Relaxed structures: Pm-3m ZrIr3(100) on Fm-3m YN(100)

4 cells of ZrIr3(100) on 5 of YN(100), with [001] along [01-3]; the film is strained by −2.0% and −2.0% in the plane and +1.7% along its normal. The learned potential PET-MAD placed the film on the substrate, for up to three pairs of terminations. DFT then relaxed up to 6 Å on each side of the interface, with the rest of the substrate held and the rest of the film rigid, and the same atoms of each slab alone.

The interface (36 Ir, 50 N, 50 Y and 12 Zr atoms), relaxed in r2SCAN+rVV10:
148
Lattice="3.4554 6.9108 0 -6.9108 3.4554 0 0 0 48" pbc="T T F"
Y -1.728 1.726 6.723
Y -5.183 5.181 6.723
Y -1.728 5.181 6.723
Y 1.728 5.181 6.723
Y -1.728 8.636 6.723
N -3.46 3.452 6.761
N -0.005 3.452 6.761
N -3.46 6.907 6.761
N -0.005 6.907 6.761
N 3.451 6.907 6.761
N -1.733 1.727 9.088
Y -6.907 3.456 9.105
Y -3.452 3.456 9.105
Y 0.003 3.456 9.105
N -5.188 5.182 9.088
N -1.733 5.182 9.088
N 1.723 5.182 9.088
Y -3.452 6.911 9.105
Y 0.003 6.911 9.105
N -1.733 8.638 9.088
N 0 0 11.558
Y -1.728 1.728 11.558
N -3.455 3.455 11.558
N 0 3.455 11.558
Y -5.183 5.183 11.558
Y -1.728 5.183 11.558
Y 1.728 5.183 11.558
N -3.455 6.911 11.558
N 0 6.911 11.558
Y -1.728 8.639 11.558
Y 0 0 14.001
N -1.728 1.728 14.001
Y -3.455 3.455 14.001
Y 0 3.455 14.001
N -5.183 5.183 14.001
N -1.728 5.183 14.001
N 1.728 5.183 14.001
Y -3.455 6.911 14.001
Y 0 6.911 14.001
N -1.728 8.639 14.001
N 0 0 16.445
Y -1.728 1.728 16.445
N -3.455 3.455 16.445
N 0 3.455 16.445
Y -5.183 5.183 16.445
Y -1.728 5.183 16.445
Y 1.728 5.183 16.445
N -3.455 6.911 16.445
N 0 6.911 16.445
Y -1.728 8.639 16.445
Y 0 0 18.888
N -1.728 1.728 18.888
Y -3.455 3.455 18.888
Y 0 3.455 18.888
N -5.183 5.183 18.888
N -1.728 5.183 18.888
N 1.728 5.183 18.888
Y -3.455 6.911 18.888
Y 0 6.911 18.888
N -1.728 8.639 18.888
N 0 0 21.331
Y -1.728 1.728 21.331
N -3.455 3.455 21.331
N 0 3.455 21.331
Y -5.183 5.183 21.331
Y -1.728 5.183 21.331
Y 1.728 5.183 21.331
N -3.455 6.911 21.331
N 0 6.911 21.331
Y -1.728 8.639 21.331
Y 0 0 23.775
N -1.728 1.728 23.775
Y -3.455 3.455 23.775
Y 0 3.455 23.775
N -5.183 5.183 23.775
N -1.728 5.183 23.775
N 1.728 5.183 23.775
Y -3.455 6.911 23.775
Y 0 6.911 23.775
N -1.728 8.639 23.775
N 0 0.001 26.199
Y -1.731 1.725 26.217
N -3.463 3.448 26.216
N 0.008 3.448 26.216
Y -5.186 5.187 26.217
Y -1.728 5.184 26.204
Y 1.731 5.18 26.217
N -3.463 6.92 26.216
N 0.009 6.919 26.216
Y -1.724 8.642 26.217
N -1.727 5.184 28.479
Y 0 0.002 28.6
N -1.717 1.687 28.596
Y -0.015 3.433 28.632
Y -3.479 3.472 28.633
N -5.225 5.175 28.596
N 1.771 5.195 28.596
Y -3.44 6.936 28.632
Y 0.024 6.896 28.633
N -1.737 8.682 28.596
Ir -1.411 1.555 30.846
Ir -5.359 4.871 30.846
Ir 1.908 5.503 30.847
Ir -2.042 8.82 30.845
Ir -2.858 3.678 31.342
Ir -0.211 4.053 31.341
Ir -3.241 6.324 31.343
Ir -0.593 6.7 31.342
Zr 0.003 0.007 32.811
Zr -3.454 1.735 33.12
Zr 1.729 3.463 33.123
Ir -0.909 2.547 33.306
Ir -4.368 4.374 33.306
Ir 0.918 6.008 33.306
Ir -2.542 7.833 33.306
Zr -1.725 5.19 33.353
Ir 0.801 1.734 35.195
Ir -5.182 2.664 35.196
Ir 1.731 7.717 35.196
Ir -4.252 8.647 35.196
Ir -2.575 3.427 35.255
Ir 0.037 4.341 35.255
Ir -3.488 6.04 35.255
Ir -0.876 6.953 35.254
Zr 0.001 0.007 37.224
Zr -3.454 1.735 37.224
Zr 1.729 3.463 37.224
Zr -1.727 5.191 37.224
Ir -0.861 2.599 37.261
Ir -4.317 4.326 37.261
Ir 0.866 6.054 37.261
Ir -2.589 7.782 37.261
Ir -1.722 0.871 39.257
Ir -5.177 2.598 39.257
Ir -2.586 3.46 39.255
Ir 0.006 4.326 39.257
Ir -6.042 5.187 39.255
Ir -3.45 6.054 39.257
Ir -0.859 6.915 39.255
Ir -4.314 8.643 39.255
Ir -0.858 2.596 41.192
Ir -4.313 4.324 41.192
Ir 0.87 6.051 41.192
Ir -2.585 7.779 41.192
Zr 0.004 0.007 41.259
Zr -3.451 1.735 41.259
Zr 1.732 3.463 41.259
Zr -1.723 5.19 41.259

The strained slab of Pm-3m ZrIr3(100) alone (36 Ir and 12 Zr atoms), relaxed in r2SCAN+rVV10:
48
Lattice="3.4554 6.9108 0 -6.9108 3.4554 0 0 0 23.04" pbc="T T F"
Ir -1.726 0.88 6.5
Ir 0.867 1.743 6.5
Ir -5.18 2.607 6.5
Ir -2.588 3.472 6.5
Ir 0.002 4.335 6.5
Ir 2.595 5.199 6.5
Ir -3.452 6.062 6.5
Ir -0.86 6.928 6.5
Zr 0.003 0.017 8.472
Zr -3.453 1.744 8.472
Ir -0.861 2.608 8.464
Zr 1.73 3.472 8.472
Ir -4.316 4.336 8.464
Zr -1.725 5.2 8.472
Ir 0.867 6.064 8.464
Ir -2.589 7.791 8.464
Ir -1.725 0.881 10.469
Ir 0.867 1.744 10.469
Ir -5.181 2.608 10.469
Ir -2.589 3.472 10.469
Ir 0.003 4.336 10.469
Ir 2.594 5.2 10.469
Ir -3.453 6.064 10.469
Ir -0.861 6.927 10.469
Zr 0.001 0.017 12.45
Zr -3.454 1.745 12.45
Ir -0.861 2.608 12.488
Zr 1.729 3.473 12.45
Ir -4.316 4.336 12.488
Zr -1.726 5.2 12.45
Ir 0.867 6.064 12.488
Ir -2.589 7.791 12.488
Ir -1.722 0.88 14.483
Ir 0.869 1.742 14.482
Ir -5.177 2.608 14.483
Ir -2.586 3.469 14.482
Ir 0.006 4.336 14.483
Ir 2.597 5.197 14.482
Ir -3.449 6.063 14.483
Ir -0.858 6.925 14.482
Ir -0.857 2.606 16.419
Ir -4.313 4.333 16.419
Ir 0.87 6.061 16.419
Ir -2.585 7.789 16.419
Zr 0.005 0.017 16.486
Zr -3.451 1.745 16.486
Zr 1.732 3.472 16.486
Zr -1.723 5.2 16.486

The interface (36 Ir, 50 N, 50 Y and 12 Zr atoms), relaxed in r2SCAN+rVV10:
148
Lattice="3.4554 6.9108 0 -6.9108 3.4554 0 0 0 48" pbc="T T F"
Y -1.728 1.726 6.79
N -3.46 3.452 6.827
N -0.005 3.452 6.827
Y -5.183 5.181 6.79
Y -1.728 5.181 6.79
Y 1.728 5.181 6.79
N -3.46 6.907 6.827
N -0.005 6.907 6.827
N 3.451 6.907 6.827
Y -1.728 8.636 6.79
N -1.733 1.727 9.154
Y -6.907 3.456 9.171
Y -3.452 3.456 9.171
Y 0.003 3.456 9.171
N -5.188 5.182 9.154
N -1.733 5.182 9.154
N 1.723 5.182 9.154
Y -3.452 6.911 9.171
Y 0.003 6.911 9.171
N -1.733 8.638 9.154
N 0 0 11.624
Y -1.728 1.728 11.624
N -3.455 3.455 11.624
N 0 3.455 11.624
Y -5.183 5.183 11.624
Y -1.728 5.183 11.624
Y 1.728 5.183 11.624
N -3.455 6.911 11.624
N 0 6.911 11.624
Y -1.728 8.639 11.624
Y 0 0 14.068
N -1.728 1.728 14.068
Y -3.455 3.455 14.068
Y 0 3.455 14.068
N -5.183 5.183 14.068
N -1.728 5.183 14.068
N 1.728 5.183 14.068
Y -3.455 6.911 14.068
Y 0 6.911 14.068
N -1.728 8.639 14.068
N 0 0 16.511
Y -1.728 1.728 16.511
N -3.455 3.455 16.511
N 0 3.455 16.511
Y -5.183 5.183 16.511
Y -1.728 5.183 16.511
Y 1.728 5.183 16.511
N -3.455 6.911 16.511
N 0 6.911 16.511
Y -1.728 8.639 16.511
Y 0 0 18.954
N -1.728 1.728 18.954
Y -3.455 3.455 18.954
Y 0 3.455 18.954
N -5.183 5.183 18.954
N -1.728 5.183 18.954
N 1.728 5.183 18.954
Y -3.455 6.911 18.954
Y 0 6.911 18.954
N -1.728 8.639 18.954
N 0 0 21.398
Y -1.728 1.728 21.398
N -3.455 3.455 21.398
N 0 3.455 21.398
Y -5.183 5.183 21.398
Y -1.728 5.183 21.398
Y 1.728 5.183 21.398
N -3.455 6.911 21.398
N 0 6.911 21.398
Y -1.728 8.639 21.398
Y 0 0 23.841
N -1.728 1.728 23.841
Y -3.455 3.455 23.841
Y 0 3.455 23.841
N -5.183 5.183 23.841
N -1.728 5.183 23.841
N 1.728 5.183 23.841
Y -3.455 6.911 23.841
Y 0 6.911 23.841
N -1.728 8.639 23.841
Y -1.731 1.727 26.263
N -3.491 3.441 26.276
N -6.888 3.473 26.292
N -0.015 3.484 26.283
Y -5.175 5.222 26.279
Y -1.773 5.19 26.283
Y 1.762 5.176 26.276
N -3.46 6.91 26.256
N 0.019 6.877 26.28
Y -1.737 8.598 26.281
Y -3.536 3.355 28.628
Y -0.098 3.525 28.622
Y -6.848 3.558 28.631
Y 0.092 6.841 28.629
N -1.725 1.725 28.659
N -1.9 5.031 28.728
N 1.858 5.305 28.743
N -1.586 8.476 28.694
N -5.321 5.335 28.752
Y -3.45 6.928 28.864
Ir -1.689 1.768 30.805
Zr -2.338 4.505 31.122
Zr 1.032 2.497 31.199
Zr -0.911 7.941 31.205
Ir -5.069 3.506 31.348
Ir 0.117 5.232 31.331
Zr 2.59 6.013 31.275
Ir -3.376 6.943 31.662
Ir 0.042 0.923 33.226
Ir -3.312 2.64 33.218
Ir -0.781 3.46 33.211
Ir 0.957 7.016 33.225
Ir 1.76 4.374 33.29
Ir -4.24 5.161 33.283
Ir -1.562 6.071 33.263
Ir -2.482 8.744 33.279
Ir -1.633 1.78 35.266
Zr 0.949 2.627 35.266
Ir -5.088 3.501 35.31
Zr -2.485 4.358 35.267
Ir 0.097 5.23 35.308
Zr 2.675 6.104 35.266
Ir -3.357 6.955 35.299
Zr -0.759 7.83 35.266
Ir 0.095 0.911 37.279
Ir -3.36 2.638 37.279
Ir -0.769 3.503 37.279
Ir 1.823 4.366 37.279
Ir -4.224 5.23 37.279
Ir -1.632 6.094 37.279
Ir 0.959 6.958 37.279
Ir -2.497 8.686 37.279
Ir -1.633 1.776 39.299
Zr 0.96 2.641 39.263
Ir -5.088 3.504 39.299
Zr -2.495 4.368 39.263
Ir 0.095 5.231 39.299
Zr 2.688 6.096 39.263
Ir -3.361 6.959 39.299
Zr -0.768 7.824 39.263
Ir 0.097 0.913 41.197
Ir -3.358 2.64 41.197
Ir -0.767 3.5 41.198
Ir 1.825 4.368 41.197
Ir -4.222 5.227 41.198
Ir -1.631 6.096 41.197
Ir 0.961 6.955 41.198
Ir -2.494 8.683 41.198

The strained slab of Pm-3m ZrIr3(100) alone (36 Ir and 12 Zr atoms), relaxed in r2SCAN+rVV10:
48
Lattice="3.4554 6.9108 0 -6.9108 3.4554 0 0 0 23.04" pbc="T T F"
Ir -1.663 1.76 6.622
Zr 0.927 2.627 6.597
Ir -5.119 3.488 6.622
Zr -2.529 4.355 6.597
Ir 0.065 5.216 6.622
Zr 2.654 6.083 6.597
Ir -3.391 6.943 6.622
Zr -0.801 7.81 6.597
Ir 0.064 0.898 8.554
Ir -3.392 2.626 8.554
Ir -0.801 3.49 8.554
Ir 1.791 4.354 8.554
Ir -4.256 5.217 8.554
Ir -1.664 6.081 8.554
Ir 0.927 6.945 8.554
Ir -2.528 8.673 8.554
Ir -1.664 1.762 10.569
Zr 0.927 2.626 10.569
Ir -5.12 3.49 10.569
Zr -2.528 4.354 10.569
Ir 0.063 5.218 10.569
Zr 2.655 6.082 10.569
Ir -3.392 6.945 10.569
Zr -0.8 7.809 10.569
Ir 0.064 0.898 12.566
Ir -3.392 2.626 12.566
Ir -0.801 3.49 12.566
Ir 1.791 4.354 12.566
Ir -4.256 5.218 12.566
Ir -1.664 6.081 12.566
Ir 0.927 6.945 12.566
Ir -2.528 8.673 12.566
Zr 0.928 2.628 14.55
Zr -2.527 4.356 14.55
Zr 2.656 6.083 14.55
Zr -0.8 7.811 14.55
Ir -1.665 1.764 14.586
Ir -5.12 3.491 14.586
Ir 0.063 5.219 14.586
Ir -3.392 6.947 14.586
Ir 0.065 0.9 16.483
Ir -3.39 2.628 16.483
Ir -0.798 3.487 16.485
Ir 1.793 4.356 16.483
Ir -4.254 5.215 16.485
Ir -1.662 6.083 16.483
Ir 0.929 6.942 16.485
Ir -2.526 8.67 16.485
